Relaxed point defects in Fe5Co4 (I4/mmm)

Each is one defect in a periodic cell, named by the atoms that it adds and removes. Nearby atoms may have rearranged, and its site needn't be the most stable one. Unless it was free, the lattice is the bulk crystal's, which may come from another functional.

Sn in place of one Fe atom (Co32Fe39Sn, net moment 167.3 μB), relaxed in r2SCAN:
72
Lattice="8.5232 0 -5.6498 0 -8.5232 -5.6498 -8.5232 0 -5.6498" pbc="T T T"
Fe -2.802 -8.521 -14.134
Fe -0.009 -8.521 -14.109
Fe 2.827 -8.521 -14.111
Fe -0.007 -5.695 -14.112
Fe -4.205 -7.019 -12.77
Co -1.413 -7.1 -12.708
Co 1.423 -7.098 -12.705
Fe 4.265 -7.073 -12.703
Fe -1.441 -4.261 -12.705
Fe 1.447 -4.262 -12.712
Sn -5.697 -8.521 -11.298
Fe -2.812 -8.521 -11.298
Fe 0.001 -8.521 -11.298
Fe 2.816 -8.521 -11.298
Fe 5.711 -8.521 -11.298
Fe 8.508 -8.521 -11.298
Co -2.826 -5.67 -11.298
Fe 0.005 -5.706 -11.298
Co 2.844 -5.678 -11.298
Co -2.836 -2.839 -11.298
Fe -0.006 -2.825 -11.298
Co -1.413 -7.1 -9.889
Co 1.423 -7.098 -9.892
Fe 4.265 -7.073 -9.894
Co 7.101 -7.098 -9.887
Fe -4.254 -4.254 -9.888
Fe -1.441 -4.261 -9.891
Fe 1.447 -4.262 -9.885
Fe 4.269 -4.266 -9.888
Co -1.422 -1.421 -9.887
Co -7.161 -7.048 -9.829
Fe -4.205 -7.019 -9.827
Co 1.362 -1.471 -9.829
Fe -2.802 -8.521 -8.463
Fe -0.009 -8.521 -8.488
Fe 2.827 -8.521 -8.486
Co -5.677 -5.67 -8.461
Co -2.826 -5.668 -8.462
Fe -0.006 -5.695 -8.485
Co 2.846 -5.67 -8.486
Co 5.697 -5.668 -8.485
Co -2.826 -2.851 -8.485
Co 5.698 -2.851 -8.462
Co -5.677 -2.85 -8.486
Fe -0.007 -2.824 -8.462
Co 2.846 -2.85 -8.461
Co -1.422 -7.098 -7.06
Co 1.363 -7.048 -7.117
Fe -4.254 -4.266 -7.059
Fe -1.441 -4.258 -7.056
Fe 1.447 -4.258 -7.062
Fe 4.269 -4.254 -7.059
Co -7.161 -1.471 -7.118
Fe -4.206 -1.501 -7.12
Co -1.413 -1.419 -7.058
Co 1.423 -1.421 -7.055
Fe 4.265 -1.446 -7.053
Co 7.101 -1.422 -7.06
Co -2.836 -5.68 -5.649
Fe -0.006 -5.694 -5.649
Co 2.853 -5.668 -5.649
Co -5.671 -2.851 -5.649
Co -2.826 -2.85 -5.649
Fe 0.005 -2.813 -5.649
Co 2.844 -2.842 -5.649
Fe -1.441 -4.258 -4.242
Fe 1.447 -4.258 -4.235
Fe -4.205 -1.501 -4.177
Co -1.413 -1.419 -4.239
Co 1.423 -1.421 -4.242
Fe 4.265 -1.447 -4.245
Fe -0.006 -2.824 -2.835

Sn in place of one Co atom (Co31Fe40Sn, net moment 167.8 μB), relaxed in r2SCAN:
72
Lattice="8.5232 0 -5.6498 0 -8.5232 -5.6498 -8.5232 0 -5.6498" pbc="T T T"
Fe -0.007 -5.705 -14.111
Fe -4.193 -7.147 -12.779
Co -1.411 -7.105 -12.709
Co 1.423 -7.102 -12.706
Fe 4.267 -7.075 -12.701
Fe -1.435 -4.258 -12.71
Fe 1.45 -4.258 -12.702
Fe 0.006 -8.519 -11.298
Fe 2.816 -8.522 -11.298
Fe 5.711 -8.52 -11.299
Sn -5.705 -5.707 -11.298
Co -2.833 -5.678 -11.298
Fe 0.002 -5.708 -11.298
Co 2.843 -5.681 -11.298
Co -2.825 -2.827 -11.298
Fe 0.005 -2.813 -11.298
Fe -0.012 -0.013 -11.298
Co -1.411 -7.105 -9.887
Co 1.423 -7.102 -9.89
Fe 4.267 -7.075 -9.895
Co 7.103 -7.103 -9.888
Fe -1.435 -4.258 -9.887
Fe 1.45 -4.258 -9.895
Fe 4.267 -4.258 -9.895
Co -1.419 -1.421 -9.889
Co 1.422 -1.422 -9.888
Co -7.167 -7.168 -9.827
Fe -4.193 -7.147 -9.818
Fe -4.195 -4.197 -9.824
Co -5.675 -5.677 -8.46
Co -2.823 -5.678 -8.462
Fe -0.007 -5.705 -8.486
Co 2.848 -5.677 -8.486
Co 5.7 -5.678 -8.485
Co -5.677 -2.825 -8.462
Co -2.825 -2.826 -8.462
Fe -0.006 -2.804 -8.483
Co 2.846 -2.825 -8.485
Co 5.698 -2.826 -8.485
Fe -2.802 -0.007 -8.483
Fe -0.01 -0.012 -8.46
Fe 2.82 -0.009 -8.461
Co 1.356 -7.168 -7.12
Co -1.421 -7.103 -7.059
Fe -4.256 -4.258 -7.051
Fe -1.448 -4.255 -7.058
Fe 1.378 -4.195 -7.129
Fe 4.328 -4.197 -7.123
Co -7.101 -1.422 -7.059
Fe -4.253 -1.449 -7.058
Co -1.416 -1.418 -7.055
Co 1.42 -1.412 -7.06
Fe 4.266 -1.437 -7.06
Co 7.104 -1.421 -7.057
Co -2.835 -5.679 -5.649
Fe -0.006 -5.695 -5.649
Co -5.677 -2.836 -5.649
Co -2.838 -2.839 -5.649
Fe -0.007 -2.797 -5.649
Co 2.846 -2.835 -5.648
Fe -5.694 -0.007 -5.649
Fe -2.796 -0.009 -5.648
Fe -1.448 -4.255 -4.239
Fe 1.378 -4.195 -4.168
Fe -4.253 -1.449 -4.239
Co -1.417 -1.418 -4.242
Co 1.42 -1.412 -4.237
Fe 4.266 -1.437 -4.237
Fe -0.006 -2.804 -2.814
Fe -2.802 -0.007 -2.814
Fe -0.01 -0.012 -2.837
Fe 2.82 -0.009 -2.836
